Relaxed structures from a DFT study of these cases:
- tetrakis(dimethylamido)hafnium adsorbed on a full inhibitor layer of trimethoxy(propyl)silane (bound by Si(nPr)(OMe)3 → SiC6H15O3* + ½ H2; 1.9 per nm²), less one molecule per cell, on bare Ru(0001)
- the reaction Hf(NMe2)4 → Hf(NMe2)3* + NMe2* (Hf(NMe2)4 = tetrakis(dimethylamido)hafnium) at a full inhibitor layer of trimethoxy(propyl)silane (bound by Si(nPr)(OMe)3 → SiC6H15O3* + ½ H2; 1.9 per nm²) on bare Ru(0001)
- the reaction Hf(NMe2)4 → C8H23HfN4* + H* (by C-H scission; Hf(NMe2)4 = tetrakis(dimethylamido)hafnium) at a full inhibitor layer of trimethoxy(propyl)silane (bound by Si(nPr)(OMe)3 → SiC6H15O3* + ½ H2; 1.9 per nm²), less one molecule per cell, on bare Ru(0001)
- the reaction [C6H15O3Si]* + Hf(NMe2)4 → NMe2* + [C6H15O3Si]Hf(NMe2)3* (Hf(NMe2)4 = tetrakis(dimethylamido)hafnium) at a full inhibitor layer of trimethoxy(propyl)silane (bound by Si(nPr)(OMe)3 → SiC6H15O3* + ½ H2; 1.9 per nm²) on bare Ru(0001)
- the reaction Hf(NMe2)4 → C8H23HfN4* + H* (by C-H scission; Hf(NMe2)4 = tetrakis(dimethylamido)hafnium) at a full inhibitor layer of trimethoxy(propyl)silane (bound by Si(nPr)(OMe)3 → SiC6H15O3* + ½ H2; 1.9 per nm²) on bare Ru(0001)
- tetrakis(dimethylamido)hafnium adsorbed on a full inhibitor layer of trimethoxy(propyl)silane (bound by Si(nPr)(OMe)3 → SiC6H15O3* + ½ H2; 1.9 per nm²) on bare Ru(0001)

They can include metastable forms and reference structures, such as a clean host or a free molecule. Learned potentials proposed many of the starting structures, and made any amorphous part.

A slab (C26H69HfN4O9Ru100Si3), relaxed in r2SCAN+rVV10 with the first 50 atoms held:
212
Lattice="13.485 0 0 -6.7425 11.6784 0 0 0 30" pbc="T T F"
Ru 0 1.557 6
Ru 2.697 1.557 6
Ru 5.394 1.557 6
Ru 8.091 1.557 6
Ru 10.788 1.557 6
Ru -1.349 3.893 6
Ru 1.348 3.893 6
Ru 4.045 3.893 6
Ru 6.742 3.893 6
Ru 9.439 3.893 6
Ru -2.697 6.229 6
Ru 0 6.229 6
Ru 2.697 6.229 6
Ru 5.394 6.229 6
Ru 8.091 6.229 6
Ru -4.046 8.564 6
Ru -1.349 8.564 6
Ru 1.348 8.564 6
Ru 4.045 8.564 6
Ru 6.742 8.564 6
Ru -5.394 10.9 6
Ru -2.697 10.9 6
Ru 0 10.9 6
Ru 2.697 10.9 6
Ru 5.394 10.9 6
Ru 1.348 0.779 8.126
Ru 4.045 0.779 8.126
Ru 6.742 0.779 8.126
Ru 9.439 0.779 8.126
Ru 12.136 0.779 8.126
Ru 0 3.114 8.126
Ru 2.697 3.114 8.126
Ru 5.394 3.114 8.126
Ru 8.091 3.114 8.126
Ru 10.788 3.114 8.126
Ru -1.349 5.45 8.126
Ru 1.348 5.45 8.126
Ru 4.045 5.45 8.126
Ru 6.742 5.45 8.126
Ru 9.439 5.45 8.126
Ru -2.697 7.786 8.126
Ru 0 7.786 8.126
Ru 2.697 7.786 8.126
Ru 5.394 7.786 8.126
Ru 8.091 7.786 8.126
Ru -4.046 10.121 8.126
Ru -1.349 10.121 8.126
Ru 1.348 10.121 8.126
Ru 4.045 10.121 8.126
Ru 6.742 10.121 8.126
Ru 2.691 1.555 10.248
Ru 4.045 3.889 10.248
Ru 9.446 3.896 10.248
Ru -0.005 6.228 10.245
Ru 2.695 6.228 10.249
Ru 5.389 6.229 10.235
Ru -1.35 8.563 10.247
Ru 4.045 8.566 10.246
Ru 5.392 10.905 10.248
Ru 0.003 1.556 10.252
Ru 5.397 1.554 10.251
Ru 8.087 1.553 10.255
Ru 10.789 1.561 10.256
Ru -1.346 3.9 10.262
Ru 1.342 3.9 10.253
Ru 6.737 3.89 10.253
Ru -2.684 6.225 10.251
Ru 8.092 6.24 10.255
Ru -4.054 8.562 10.266
Ru 1.337 8.567 10.252
Ru 6.752 8.566 10.257
Ru -5.394 10.897 10.265
Ru -2.694 10.905 10.251
Ru 0.003 10.906 10.255
Ru 2.69 10.898 10.262
Ru 1.37 0.796 12.288
Ru 4.015 0.805 12.285
Ru 9.466 0.794 12.345
Ru 12.132 0.777 12.267
Ru 0.006 3.098 12.345
Ru 2.704 3.114 12.297
Ru 5.361 3.132 12.301
Ru 8.111 3.146 12.281
Ru 10.775 3.108 12.278
Ru 1.356 5.449 12.29
Ru 4.032 5.429 12.311
Ru 6.739 5.416 12.293
Ru 9.424 5.429 12.279
Ru -2.67 7.785 12.291
Ru -0.017 7.781 12.287
Ru 2.694 7.788 12.298
Ru 5.36 7.792 12.289
Ru -4.013 10.127 12.344
Ru -1.349 10.099 12.274
Ru 1.336 10.084 12.342
Ru 4.057 10.125 12.273
Ru 6.711 10.143 12.342
Ru 6.715 0.822 12.361
Ru -1.349 5.452 12.443
Ru 8.063 7.741 12.368
H 3.996 6.988 13.379
C 6.492 0.937 14.525
H 6.7 5.692 14.541
C 7.932 7.473 14.543
O 9.413 0.731 14.628
H 5.574 2.92 14.57
H -2.73 4.815 14.612
C -1.785 5.39 14.644
H 2.112 5.606 14.574
H -2.652 7.367 14.58
O -4.058 9.973 14.598
H 5.634 0.278 14.678
H -0.248 0.966 14.74
O -0.119 3.012 14.72
H 8.085 3.312 14.714
H 5.786 7.167 14.69
O 1.288 10.165 14.674
O 6.8 10.154 14.653
H 8.837 6.922 14.812
H 2.587 8.58 14.776
H 4.852 10.727 14.807
H -2.028 9.955 14.889
C 6.716 6.694 15.033
H 0.995 6.94 14.953
Si 7.964 0.092 15.118
H 11.327 1.209 15.118
H 1.345 1.606 15.11
H 2.317 3.566 15.135
Si 8.072 9.173 15.128
C 6.229 2.283 15.209
H 10.19 2.563 15.155
C 0.276 1.757 15.284
C -2.06 6.753 15.292
C 10.319 1.504 15.399
C 1.602 6.143 15.385
H -1.132 7.325 15.415
H 5.157 9.073 15.362
C 2.201 9.362 15.435
C 5.555 10.091 15.354
C -2.931 10.328 15.39
Si -0.57 4.383 15.509
H -2.88 11.419 15.456
H 3.665 2.534 15.608
C 7.451 3.098 15.592
H 3.036 9.96 15.805
C 3.037 3.363 15.933
H 7.157 4.059 16.011
H 3.651 4.261 16.047
H 5.639 2.119 16.125
O 0.761 5.242 16.129
H 2.352 6.545 16.069
H 8.058 2.578 16.339
H 1.675 8.929 16.288
H 0.041 1.725 16.35
H -3.006 9.886 16.387
H 5.678 10.455 16.38
H 10.14 1.326 16.46
H 9.789 6.024 16.507
C 6.621 6.475 16.543
C -2.816 6.664 16.616
O 8.142 0.07 16.773
H 5.789 5.805 16.782
O 8.106 9.308 16.78
H -5.392 11.401 16.786
H 7.538 6.037 16.945
H 10.573 3.87 17.03
H -3.175 7.641 16.954
O -0.833 3.836 17.108
H 6.465 7.421 17.067
N 2.363 3.073 17.19
H -0.174 10.431 17.171
H 3.426 1.307 17.339
H 0.387 7.652 17.296
H -2.183 6.242 17.4
C -5.37 10.542 17.469
H 6.286 0.448 17.63
C 0.303 11.337 17.568
C 11.377 3.569 17.702
C 2.687 1.987 17.771
H 11.292 2.503 17.915
H 4.107 7.048 18.005
H -1.117 8.09 18.102
H -4.467 10.617 18.085
H 7.245 10.604 18.131
Hf 0.999 4.774 18.292
H 2.428 7.536 18.277
C -0.107 7.688 18.27
H -2.187 4.134 18.631
H 4.793 4.686 18.611
H 0.665 11.119 18.575
H 2.225 1.727 18.717
H -0.233 1.792 18.739
C 3.24 6.923 18.671
N 2.846 5.533 18.785
N -0.148 6.38 18.886
H 0.429 8.421 18.894
C 3.944 4.747 19.311
H 3.626 3.73 19.544
H 3.525 7.343 19.649
C -0.031 2.124 19.76
N 0.615 3.414 19.765
H -1.994 6.748 19.849
C -0.965 6.429 20.082
H 0.595 1.355 20.243
H 4.33 5.191 20.242
H -0.987 2.135 20.307
H -1.018 5.45 20.561
H -0.569 7.147 20.819
C 1.064 3.77 21.101
H 1.551 4.749 21.099
H 1.785 3.036 21.494
H 0.226 3.816 21.812

A slab (C18H45O9Ru100Si3), relaxed in r2SCAN+rVV10 with the first 50 atoms held:
175
Lattice="13.485 0 0 -6.7425 11.6784 0 0 0 27.5" pbc="T T F"
Ru 0 1.557 6
Ru 2.697 1.557 6
Ru 5.394 1.557 6
Ru 8.091 1.557 6
Ru 10.788 1.557 6
Ru -1.349 3.893 6
Ru 1.348 3.893 6
Ru 4.045 3.893 6
Ru 6.742 3.893 6
Ru 9.439 3.893 6
Ru -2.697 6.229 6
Ru 0 6.229 6
Ru 2.697 6.229 6
Ru 5.394 6.229 6
Ru 8.091 6.229 6
Ru -4.046 8.564 6
Ru -1.349 8.564 6
Ru 1.348 8.564 6
Ru 4.045 8.564 6
Ru 6.742 8.564 6
Ru -5.394 10.9 6
Ru -2.697 10.9 6
Ru 0 10.9 6
Ru 2.697 10.9 6
Ru 5.394 10.9 6
Ru 1.348 0.779 8.126
Ru 4.045 0.779 8.126
Ru 6.742 0.779 8.126
Ru 9.439 0.779 8.126
Ru 12.136 0.779 8.126
Ru 0 3.114 8.126
Ru 2.697 3.114 8.126
Ru 5.394 3.114 8.126
Ru 8.091 3.114 8.126
Ru 10.788 3.114 8.126
Ru -1.349 5.45 8.126
Ru 1.348 5.45 8.126
Ru 4.045 5.45 8.126
Ru 6.742 5.45 8.126
Ru 9.439 5.45 8.126
Ru -2.697 7.786 8.126
Ru 0 7.786 8.126
Ru 2.697 7.786 8.126
Ru 5.394 7.786 8.126
Ru 8.091 7.786 8.126
Ru -4.046 10.121 8.126
Ru -1.349 10.121 8.126
Ru 1.348 10.121 8.126
Ru 4.045 10.121 8.126
Ru 6.742 10.121 8.126
Ru 2.69 1.555 10.245
Ru -2.687 6.225 10.248
Ru -0.003 6.226 10.242
Ru 5.388 6.228 10.239
Ru -1.348 8.57 10.242
Ru 4.044 8.565 10.249
Ru -2.695 10.903 10.249
Ru 0.001 1.557 10.254
Ru 5.396 1.554 10.25
Ru 8.087 1.555 10.257
Ru 10.789 1.559 10.253
Ru -1.345 3.897 10.255
Ru 1.344 3.895 10.253
Ru 4.044 3.894 10.256
Ru 6.738 3.891 10.258
Ru 9.441 3.895 10.253
Ru 2.696 6.227 10.255
Ru 8.089 6.238 10.26
Ru -4.057 8.565 10.268
Ru 1.345 8.561 10.257
Ru 6.748 8.564 10.258
Ru -5.396 10.899 10.266
Ru 0.002 10.905 10.253
Ru 2.689 10.896 10.262
Ru 5.389 10.904 10.251
Ru 1.358 0.797 12.288
Ru 4.014 0.802 12.28
Ru 9.469 0.789 12.337
Ru 12.138 0.778 12.269
Ru 2.713 3.111 12.29
Ru 5.359 3.124 12.31
Ru 8.11 3.142 12.285
Ru 10.773 3.109 12.276
Ru 4.029 5.449 12.298
Ru 6.726 5.424 12.3
Ru 9.429 5.432 12.287
Ru 1.37 5.467 12.298
Ru -2.675 7.796 12.289
Ru 0.002 7.78 12.282
Ru 2.712 7.767 12.293
Ru 5.345 7.779 12.285
Ru -4.027 10.136 12.341
Ru -1.352 10.109 12.27
Ru 1.334 10.082 12.341
Ru 4.052 10.108 12.275
Ru 6.702 10.139 12.342
Ru 6.72 0.81 12.355
Ru 0.004 3.112 12.35
Ru -1.379 5.461 12.377
Ru 8.062 7.748 12.364
H -2.507 7.64 14.41
C 6.549 0.878 14.525
H 5.534 2.824 14.504
C -1.833 5.561 14.516
H 6.682 5.746 14.495
C 7.94 7.518 14.539
O 9.493 0.695 14.58
O -0.076 3.177 14.618
H -2.864 5.17 14.632
O -4.119 10.036 14.572
O 1.296 10.149 14.602
O 6.727 10.145 14.639
H 5.741 0.159 14.684
H 8.022 3.285 14.743
H 1.627 6.038 14.722
H 5.781 7.244 14.651
H 4.704 10.475 14.724
H 8.841 6.971 14.847
H -0.817 7.444 14.837
H 2.739 8.688 14.875
H 0.375 1.196 14.956
H 11.414 1.294 14.961
C 6.706 6.746 14.996
C -1.808 7.008 15.02
H -2.125 10.178 15.009
Si 8.055 0.059 15.108
H 1.739 2.319 15.134
H 10.195 2.574 15.074
Si 8.032 9.223 15.139
H 3.68 0.011 15.182
C 6.183 2.213 15.177
C 10.404 1.526 15.304
C 0.672 2.181 15.334
H 1.088 8.258 15.374
C 1.83 9.057 15.364
C 5.513 10.187 15.405
C -3.073 10.608 15.351
Si -0.757 4.437 15.493
H 2.309 4.586 15.477
C 7.365 3.064 15.602
C 1.732 5.495 15.677
H 5.283 9.211 15.839
H 5.534 2.038 16.05
H 7.04 4.022 16.004
H 5.602 10.937 16.194
O 0.475 5.201 16.261
H 10.304 1.342 16.373
H 0.463 2.253 16.404
H 7.967 2.562 16.365
H 2.296 6.13 16.366
H 2.054 9.383 16.382
H -3.218 10.383 16.408
C 6.598 6.496 16.502
C -2.196 7.232 16.482
O 8.285 0.01 16.744
O -1.547 3.611 16.675
H 5.748 5.849 16.732
H -3.207 6.875 16.688
H -2.162 8.295 16.737
O 8.075 9.356 16.778
H 10.048 4.464 16.853
H 7.507 6.021 16.881
H -5.497 11.449 16.862
H 6.48 7.434 17.048
H -1.5 6.711 17.144
H -0.026 10.441 17.341
C 10.842 4.021 17.464
C -5.51 10.567 17.512
H 6.45 0.503 17.595
C 0.46 11.387 17.612
H 10.437 3.142 17.969
H 7.047 10.572 18.088
H -2.338 4.748 18.222
H -4.671 10.637 18.209
H 0.852 11.295 18.625

A slab (C18H45O9Ru100Si3), relaxed in r2SCAN+rVV10 with the first 50 atoms held:
175
Lattice="13.485 0 0 -6.7425 11.6784 0 0 0 27.5" pbc="T T F"
Ru 0 1.557 6
Ru 2.697 1.557 6
Ru 5.394 1.557 6
Ru 8.091 1.557 6
Ru 10.788 1.557 6
Ru -1.349 3.893 6
Ru 1.348 3.893 6
Ru 4.045 3.893 6
Ru 6.742 3.893 6
Ru 9.439 3.893 6
Ru -2.697 6.229 6
Ru 0 6.229 6
Ru 2.697 6.229 6
Ru 5.394 6.229 6
Ru 8.091 6.229 6
Ru -4.046 8.564 6
Ru -1.349 8.564 6
Ru 1.348 8.564 6
Ru 4.045 8.564 6
Ru 6.742 8.564 6
Ru -5.394 10.9 6
Ru -2.697 10.9 6
Ru 0 10.9 6
Ru 2.697 10.9 6
Ru 5.394 10.9 6
Ru 1.348 0.779 8.126
Ru 4.045 0.779 8.126
Ru 6.742 0.779 8.126
Ru 9.439 0.779 8.126
Ru 12.136 0.779 8.126
Ru 0 3.114 8.126
Ru 2.697 3.114 8.126
Ru 5.394 3.114 8.126
Ru 8.091 3.114 8.126
Ru 10.788 3.114 8.126
Ru -1.349 5.45 8.126
Ru 1.348 5.45 8.126
Ru 4.045 5.45 8.126
Ru 6.742 5.45 8.126
Ru 9.439 5.45 8.126
Ru -2.697 7.786 8.126
Ru 0 7.786 8.126
Ru 2.697 7.786 8.126
Ru 5.394 7.786 8.126
Ru 8.091 7.786 8.126
Ru -4.046 10.121 8.126
Ru -1.349 10.121 8.126
Ru 1.348 10.121 8.126
Ru 4.045 10.121 8.126
Ru 6.742 10.121 8.126
Ru 8.082 1.548 10.241
Ru 0.005 1.554 10.249
Ru 2.69 1.558 10.248
Ru -1.346 3.89 10.248
Ru 4.041 3.895 10.248
Ru -2.696 6.223 10.246
Ru 5.391 6.229 10.246
Ru -1.345 8.571 10.244
Ru 4.043 8.562 10.249
Ru 5.402 1.552 10.254
Ru 10.785 1.56 10.252
Ru 1.344 3.9 10.265
Ru 6.736 3.894 10.254
Ru 9.442 3.898 10.262
Ru 0.001 6.228 10.251
Ru 2.693 6.23 10.257
Ru 8.09 6.238 10.252
Ru -4.054 8.567 10.267
Ru 1.348 8.564 10.261
Ru 6.749 8.564 10.257
Ru -5.39 10.899 10.267
Ru -2.692 10.897 10.253
Ru -0.004 10.902 10.256
Ru 2.69 10.901 10.253
Ru 5.395 10.902 10.255
Ru 1.365 0.796 12.282
Ru 4.031 0.8 12.289
Ru 9.489 0.782 12.282
Ru 12.103 0.783 12.283
Ru -0.006 3.084 12.339
Ru 2.732 3.099 12.285
Ru 5.335 3.136 12.286
Ru 8.1 3.116 12.31
Ru 10.78 3.09 12.285
Ru 4.051 5.441 12.291
Ru 6.721 5.428 12.294
Ru 9.427 5.437 12.282
Ru -1.379 5.463 12.339
Ru 1.371 5.472 12.347
Ru -2.681 7.79 12.285
Ru -0.003 7.81 12.277
Ru 2.723 7.793 12.288
Ru 5.35 7.783 12.287
Ru -4.018 10.131 12.346
Ru -1.346 10.123 12.284
Ru 4.042 10.132 12.279
Ru 6.714 10.142 12.335
Ru 6.746 0.793 12.382
Ru 8.071 7.749 12.367
Ru 1.355 10.116 12.352
H 7.49 3.229 14.14
H -2.593 7.531 14.358
C 6.878 1.139 14.533
C -1.604 5.587 14.493
H 6.585 5.826 14.484
H 5.75 7.38 14.535
O -0.057 3.156 14.614
C 7.921 7.538 14.554
O -4.038 9.982 14.603
O 1.468 10.205 14.622
O 6.783 10.171 14.575
O 1.269 5.535 14.657
H 5.83 1.321 14.813
H -2.49 4.989 14.759
H -0.885 7.622 14.759
H 2.797 8.652 14.798
H 0.596 1.238 14.875
H 8.764 2.199 14.863
C 7.688 2.388 14.886
H 8.781 6.936 14.875
H -2.505 11.304 14.862
H 3.132 6.306 14.994
C 6.625 6.839 14.955
C -1.787 7.026 14.958
H 5.46 11.666 15.029
H 1.859 2.468 15.064
Si -0.123 4.753 15.115
Si 8.049 9.249 15.137
H 4.785 10.029 15.073
H 2.637 0.261 15.321
C 0.813 2.23 15.282
H 1.135 8.271 15.31
C 1.915 9.037 15.323
C 5.663 10.633 15.327
C -3.451 11.066 15.344
H 2.983 4.583 15.368
C 2.478 5.55 15.434
H 10.108 0.436 15.478
Si 0.68 11.379 15.528
C 7.296 3.067 16.198
H 6.252 3.393 16.159
O -0.551 10.649 16.323
H 0.636 2.249 16.359
H 7.919 3.947 16.379
C 6.365 6.64 16.449
C -2.201 7.209 16.415
H 2.181 9.294 16.353
H 5.886 10.572 16.393
H -3.266 10.754 16.372
C 9.807 0.514 16.529
H 2.241 5.789 16.472
H 5.469 6.033 16.607
H -3.092 6.615 16.639
H -2.425 8.258 16.619
O 8.478 0.075 16.738
O -5.533 9.583 16.746
H 9.906 1.56 16.838
O 0.045 4.672 16.759
H 7.203 6.127 16.927
H 7.41 2.377 17.038
H 6.22 7.598 16.954
H -1.401 6.892 17.088
H 3.74 11.584 17.138
H -1.232 3.072 17.185
C -0.96 4.067 17.558
H -1.867 4.678 17.583
H 8.696 7.855 17.639
H -0.127 9.06 17.588
C -0.488 10.092 17.624
C -4.959 8.913 17.847
H -1.496 10.088 18.044
H -4.003 9.372 18.12
H 0.167 10.675 18.275
H -0.575 3.965 18.573
H 7.847 8.997 18.698

A slab (C26H69HfN4O9Ru100Si3), relaxed in r2SCAN+rVV10 with the first 50 atoms held:
212
Lattice="13.485 0 0 -6.7425 11.6784 0 0 0 30" pbc="T T F"
Ru 0 1.557 6
Ru 2.697 1.557 6
Ru 5.394 1.557 6
Ru 8.091 1.557 6
Ru 10.788 1.557 6
Ru -1.349 3.893 6
Ru 1.348 3.893 6
Ru 4.045 3.893 6
Ru 6.742 3.893 6
Ru 9.439 3.893 6
Ru -2.697 6.229 6
Ru 0 6.229 6
Ru 2.697 6.229 6
Ru 5.394 6.229 6
Ru 8.091 6.229 6
Ru -4.046 8.564 6
Ru -1.349 8.564 6
Ru 1.348 8.564 6
Ru 4.045 8.564 6
Ru 6.742 8.564 6
Ru -5.394 10.9 6
Ru -2.697 10.9 6
Ru 0 10.9 6
Ru 2.697 10.9 6
Ru 5.394 10.9 6
Ru 1.348 0.779 8.126
Ru 4.045 0.779 8.126
Ru 6.742 0.779 8.126
Ru 9.439 0.779 8.126
Ru 12.136 0.779 8.126
Ru 0 3.114 8.126
Ru 2.697 3.114 8.126
Ru 5.394 3.114 8.126
Ru 8.091 3.114 8.126
Ru 10.788 3.114 8.126
Ru -1.349 5.45 8.126
Ru 1.348 5.45 8.126
Ru 4.045 5.45 8.126
Ru 6.742 5.45 8.126
Ru 9.439 5.45 8.126
Ru -2.697 7.786 8.126
Ru 0 7.786 8.126
Ru 2.697 7.786 8.126
Ru 5.394 7.786 8.126
Ru 8.091 7.786 8.126
Ru -4.046 10.121 8.126
Ru -1.349 10.121 8.126
Ru 1.348 10.121 8.126
Ru 4.045 10.121 8.126
Ru 6.742 10.121 8.126
Ru 0.004 1.553 10.246
Ru 5.399 1.554 10.239
Ru -2.688 6.226 10.246
Ru 0 6.224 10.248
Ru 2.688 6.227 10.246
Ru 5.39 6.235 10.243
Ru -1.353 8.569 10.238
Ru 4.048 8.568 10.242
Ru 0.005 10.902 10.249
Ru 2.687 1.567 10.252
Ru 8.095 1.55 10.255
Ru 10.782 1.556 10.263
Ru -1.347 3.895 10.257
Ru 1.353 3.888 10.255
Ru 4.038 3.877 10.255
Ru 6.739 3.891 10.255
Ru 9.448 3.894 10.252
Ru 8.09 6.237 10.257
Ru -4.056 8.562 10.264
Ru 1.347 8.564 10.255
Ru 6.751 8.565 10.263
Ru -5.394 10.896 10.266
Ru -2.695 10.902 10.252
Ru 2.69 10.899 10.266
Ru 5.39 10.9 10.253
Ru 1.364 0.784 12.281
Ru 4.026 0.773 12.268
Ru 6.726 0.801 12.349
Ru 12.12 0.778 12.276
Ru -0.007 3.106 12.333
Ru 5.41 3.115 12.281
Ru 8.117 3.137 12.288
Ru 10.772 3.1 12.281
Ru 6.74 5.421 12.284
Ru 9.424 5.427 12.28
Ru 1.328 5.488 12.283
Ru 4.038 5.476 12.284
Ru -2.675 7.793 12.282
Ru 0.004 7.777 12.28
Ru 2.705 7.775 12.289
Ru 5.346 7.794 12.284
Ru -4.018 10.126 12.346
Ru -1.353 10.109 12.269
Ru 1.337 10.08 12.34
Ru 4.046 10.112 12.28
Ru 6.714 10.144 12.339
Ru 9.471 0.795 12.351
Ru 2.712 3.147 12.426
Ru -1.362 5.46 12.407
Ru 8.065 7.743 12.381
N 3.002 3.398 14.401
H 3.533 5.456 14.38
C 6.447 0.852 14.5
H 5.512 2.794 14.46
H 6.573 5.78 14.506
H -2.693 7.534 14.491
H 5.565 0.215 14.605
H -2.839 5.083 14.603
C -1.836 5.557 14.566
H 5.709 7.302 14.554
C 7.876 7.505 14.581
O -4.071 9.936 14.617
O 6.768 10.177 14.632
H 12.268 1.204 14.651
O -0.27 3.025 14.681
O 1.189 10.055 14.67
H 8.096 3.134 14.758
H 2.348 8.371 14.793
H 4.824 10.772 14.783
O 9.325 0.605 14.914
H 0.532 1.141 14.871
H 2.379 1.489 14.932
H 1.24 6.522 14.872
H 8.742 6.902 14.885
H -1.002 7.533 14.901
C 3.645 4.537 15.001
C 6.592 6.788 14.98
C 6.156 2.204 15.146
C -1.933 6.988 15.094
C -0.367 1.679 15.157
H 4.718 4.386 15.179
Si 8.026 9.212 15.153
H -2.103 10.027 15.172
H -2.989 11.571 15.22
Si 1.096 11.636 15.197
H 10.435 2.24 15.408
C 2.737 2.409 15.392
Si -0.747 4.409 15.421
C 2.12 9.249 15.403
C 5.544 10.193 15.37
C -3.055 10.503 15.431
H 5.149 9.182 15.495
C 7.342 3.056 15.558
H 3.047 9.796 15.579
H 7.025 4.072 15.798
C 10.061 1.327 15.882
H 5.531 2.064 16.042
H 3.623 2.17 15.999
H 3.191 4.77 15.977
C 1.167 6.359 15.956
H 1.957 2.755 16.117
H 10.899 0.725 16.235
H -0.501 1.663 16.241
O 0.645 5.035 16.2
H 7.825 2.641 16.446
H 2.152 6.421 16.413
H 0.498 7.097 16.4
H 1.684 8.968 16.365
H 5.714 10.649 16.35
C 6.344 6.593 16.476
H -3.283 10.354 16.49
H 5.435 6.008 16.643
C -2.336 7.121 16.558
H 9.438 1.579 16.738
H 10.197 4.227 16.734
H -3.32 6.68 16.731
O 7.957 9.563 16.773
H -2.373 8.167 16.876
O 1.067 11.519 16.861
O -1.257 3.836 16.962
H 7.175 6.063 16.952
H 6.222 7.552 16.988
H -1.629 6.601 17.209
H -0.353 10.019 17.158
H 5.781 0.003 17.304
C 10.908 3.933 17.507
C -0.097 11.034 17.497
H 1.216 0.24 17.588
H 8.549 7.808 17.723
H 4.625 4.329 17.836
H 2.593 1.291 17.929
H 10.617 2.963 17.908
C -5.09 8.872 17.915
H 3.669 2.875 18.095
Hf 0.764 4.03 18.192
C 1.638 0.943 18.32
H 12.478 0.858 18.301
H -2.578 4.672 18.31
H -4.149 9.296 18.285
H 3.731 6.489 18.437
C 3.871 3.87 18.489
N 0.732 2.046 18.578
N 2.661 4.668 18.566
H 0.082 11.002 18.574
H -0.067 6.86 18.687
H 7.642 8.975 18.703
C -0.548 1.533 19.04
C 2.983 5.989 19.072
H 2.103 6.631 19.112
H 1.837 0.377 19.242
H -1.259 2.34 19.235
H 4.324 3.751 19.484
C -0.448 6.429 19.619
N -0.235 4.998 19.668
H -1.516 6.688 19.675
H -0.433 0.969 19.976
H 3.403 5.938 20.088
H 0.062 6.942 20.448
C -0.688 4.449 20.93
H -0.426 3.394 21.016
H -1.778 4.545 21.052
H -0.219 4.974 21.775
